Relaxed structures: P63/mmc Mg(0001) on Fm-3m CoSi2(111)

13 cells of Mg(0001) on 9 of CoSi2(111), with [52-70] along [10-1]; the film is strained by −0.6% and −0.6% in the plane and +0.4% along its normal. The learned potential PET-MAD placed the film on the substrate, for up to three pairs of terminations. DFT then relaxed up to 6 Å on each side of the interface, with the rest of the substrate held and the rest of the film rigid, and the same atoms of each slab alone.

The interface (Co36Mg65Si72), relaxed in r2SCAN+rVV10:
173
Lattice="11.2598 0 0 -5.6299 9.7513 0 0 0 35.84" pbc="T T F"
Si -0.005 2.168 6.527
Si 3.748 2.168 6.527
Si 7.501 2.168 6.527
Si -1.882 5.418 6.527
Si 1.871 5.418 6.527
Si 5.625 5.418 6.527
Si -3.759 8.669 6.527
Si -0.005 8.669 6.527
Si 3.748 8.669 6.527
Co 1.872 3.248 7.144
Co 5.626 3.248 7.144
Co 9.379 3.248 7.144
Co -0.004 6.499 7.144
Co 3.749 6.499 7.144
Co 7.502 6.499 7.144
Co -1.881 9.749 7.144
Co 1.872 9.749 7.144
Co 5.626 9.749 7.144
Si 1.873 1.083 7.921
Si 5.626 1.083 7.921
Si 9.379 1.083 7.921
Si -0.004 4.333 7.921
Si 3.749 4.333 7.921
Si 7.503 4.333 7.921
Si -1.88 7.584 7.921
Si 1.873 7.584 7.921
Si 5.626 7.584 7.921
Si 3.75 0.002 9.445
Si 7.504 0.002 9.445
Si 11.257 0.002 9.445
Si 1.874 3.252 9.445
Si 5.627 3.252 9.445
Si 9.38 3.252 9.445
Si -0.003 6.502 9.445
Si 3.75 6.502 9.445
Si 7.504 6.502 9.445
Co 1.87 1.084 10.217
Co 5.623 1.084 10.217
Co 9.377 1.084 10.217
Co -0.007 4.334 10.217
Co 3.747 4.334 10.217
Co 7.5 4.334 10.217
Co -1.883 7.585 10.217
Co 1.87 7.585 10.217
Co 5.623 7.585 10.217
Si -0.003 2.168 10.984
Si 3.75 2.168 10.984
Si 7.503 2.168 10.984
Si -1.88 5.418 10.984
Si 1.873 5.418 10.984
Si 5.626 5.418 10.984
Si -3.757 8.669 10.984
Si -0.004 8.669 10.984
Si 3.75 8.669 10.984
Si 1.883 1.075 12.517
Si 5.631 1.089 12.51
Si 9.393 1.084 12.511
Si -0.005 4.318 12.51
Si 3.761 4.319 12.51
Si 7.512 4.328 12.507
Si -1.881 7.58 12.51
Si 1.882 7.579 12.504
Si 5.648 7.574 12.512
Co 0.003 2.158 13.312
Co 3.756 2.161 13.313
Co 7.514 2.173 13.288
Co -1.886 5.408 13.29
Co 1.875 5.396 13.269
Co 5.644 5.4 13.288
Co -3.748 8.66 13.316
Co -0.006 8.673 13.271
Co 3.773 8.665 13.271
Si 0.009 6.499 13.989
Si 3.754 6.491 13.991
Si 1.888 9.738 13.993
Si -1.864 3.245 14.061
Si 1.882 3.242 14.059
Si 5.635 3.234 14.064
Si 7.508 6.496 14.065
Si -5.623 9.742 14.066
Si -1.868 9.742 14.065
Si 7.527 2.139 15.527
Si -1.861 5.425 15.53
Si 1.879 5.401 15.521
Si 5.619 5.402 15.529
Si 0.013 8.663 15.522
Si 3.771 8.651 15.525
Si -0.001 2.161 15.573
Si 3.775 2.159 15.573
Si -3.743 8.642 15.578
Co -0.003 6.506 16.282
Co 3.752 6.47 16.283
Co 1.908 9.744 16.29
Co 1.881 3.246 16.41
Co -1.853 9.736 16.424
Co 5.635 9.733 16.424
Co 5.648 3.217 16.461
Co -1.86 3.256 16.451
Co 7.49 6.488 16.46
Si 7.513 4.323 16.776
Si 1.886 1.075 16.884
Si 1.88 7.575 16.875
Si 5.699 1.01 16.967
Si 9.368 1.059 16.979
Si 0.027 4.408 16.966
Si 3.752 4.354 16.978
Si -1.845 7.561 16.986
Si 5.543 7.552 16.977
Mg 7.612 2.497 18.682
Mg 5.873 5.136 18.683
Mg -2.244 5.339 18.698
Mg 4.517 2.407 18.848
Mg -0.62 2.712 18.863
Mg 0.367 6.585 18.941
Mg 3.475 6.745 18.938
Mg -3.923 7.869 18.851
Mg 1.78 9.362 18.942
Mg 2.014 4.066 19.046
Mg -1.234 9.193 19.063
Mg 4.832 9.447 19.051
Mg 1.866 1.077 19.478
Mg 6.531 1.355 21.423
Mg 7.491 4.317 21.359
Mg -0.738 4.971 21.42
Mg 5.412 6.623 21.42
Mg 9.567 1.954 21.515
Mg 4.4 3.69 21.522
Mg -2.771 7.301 21.519
Mg 2.235 5.824 21.565
Mg 0.159 8.103 21.575
Mg 3.183 8.762 21.57
Mg 3.618 0.627 21.712
Mg 1.342 2.814 21.701
Mg -5.032 9.511 21.705
Mg 10.091 0.326 24.139
Mg 1.862 1.076 24.139
Mg 4.894 1.826 24.139
Mg 7.925 2.576 24.139
Mg -0.303 3.326 24.139
Mg 2.728 4.076 24.139
Mg 5.76 4.826 24.139
Mg -2.469 5.577 24.139
Mg 0.563 6.327 24.139
Mg 3.594 7.077 24.139
Mg 6.626 7.827 24.139
Mg -1.602 8.577 24.139
Mg 1.429 9.327 24.139
Mg 3.596 0.575 26.743
Mg 6.628 1.325 26.743
Mg 9.659 2.075 26.743
Mg 1.431 2.825 26.743
Mg 4.463 3.575 26.743
Mg 7.494 4.326 26.743
Mg -0.734 5.076 26.743
Mg 2.297 5.826 26.743
Mg 5.329 6.576 26.743
Mg -2.9 7.326 26.743
Mg 0.132 8.076 26.743
Mg 3.163 8.826 26.743
Mg -5.065 9.576 26.743
Mg 10.091 0.325 29.368
Mg 1.863 1.075 29.368
Mg 4.894 1.826 29.368
Mg 7.926 2.576 29.368
Mg -0.303 3.326 29.368
Mg 2.729 4.076 29.368
Mg 5.76 4.826 29.368
Mg -2.468 5.576 29.368
Mg 0.563 6.326 29.368
Mg 3.595 7.076 29.368
Mg 6.627 7.826 29.368
Mg -1.602 8.576 29.368
Mg 1.43 9.327 29.368

The strained slab of P63/mmc Mg(0001) alone (Mg65), relaxed in r2SCAN+rVV10:
65
Lattice="11.2598 0 0 -5.6299 9.7513 0 0 0 24" pbc="T T F"
Mg 10.071 0.298 6.782
Mg 1.842 1.048 6.77
Mg 4.873 1.799 6.781
Mg 7.905 2.548 6.779
Mg -0.323 3.298 6.781
Mg 2.708 4.048 6.781
Mg 5.739 4.8 6.779
Mg -2.488 5.549 6.779
Mg 0.542 6.299 6.779
Mg 3.575 7.048 6.779
Mg 6.606 7.8 6.781
Mg -1.622 8.55 6.781
Mg 1.409 9.3 6.779
Mg 3.577 0.549 9.405
Mg 6.608 1.299 9.403
Mg 9.64 2.051 9.403
Mg 1.413 2.8 9.405
Mg 4.445 3.551 9.403
Mg 7.476 4.3 9.404
Mg -0.752 5.05 9.403
Mg 2.279 5.801 9.404
Mg 5.31 6.552 9.404
Mg -2.918 7.3 9.403
Mg 0.113 8.05 9.404
Mg 3.144 8.801 9.403
Mg -5.084 9.552 9.405
Mg 10.074 0.299 12.001
Mg 1.845 1.049 12.001
Mg 4.877 1.799 12.001
Mg 7.908 2.549 12.001
Mg -0.32 3.299 12.001
Mg 2.711 4.05 12.001
Mg 5.743 4.8 12.001
Mg -2.485 5.55 12.001
Mg 0.546 6.3 12.001
Mg 3.578 7.05 12.001
Mg 6.609 7.8 12.001
Mg -1.619 8.55 12.001
Mg 1.412 9.3 12.001
Mg 3.579 0.548 14.606
Mg 6.611 1.298 14.606
Mg 9.643 2.049 14.606
Mg 1.414 2.799 14.606
Mg 4.446 3.549 14.606
Mg 7.477 4.299 14.606
Mg -0.751 5.049 14.606
Mg 2.28 5.799 14.606
Mg 5.312 6.549 14.606
Mg -2.917 7.299 14.606
Mg 0.115 8.049 14.606
Mg 3.147 8.8 14.606
Mg -5.082 9.55 14.606
Mg 10.074 0.299 17.23
Mg 1.846 1.049 17.23
Mg 4.877 1.799 17.23
Mg 7.909 2.549 17.23
Mg -0.319 3.299 17.23
Mg 2.712 4.049 17.23
Mg 5.743 4.799 17.23
Mg -2.485 5.549 17.23
Mg 0.547 6.3 17.23
Mg 3.578 7.05 17.23
Mg 6.61 7.8 17.23
Mg -1.619 8.55 17.23
Mg 1.413 9.3 17.23
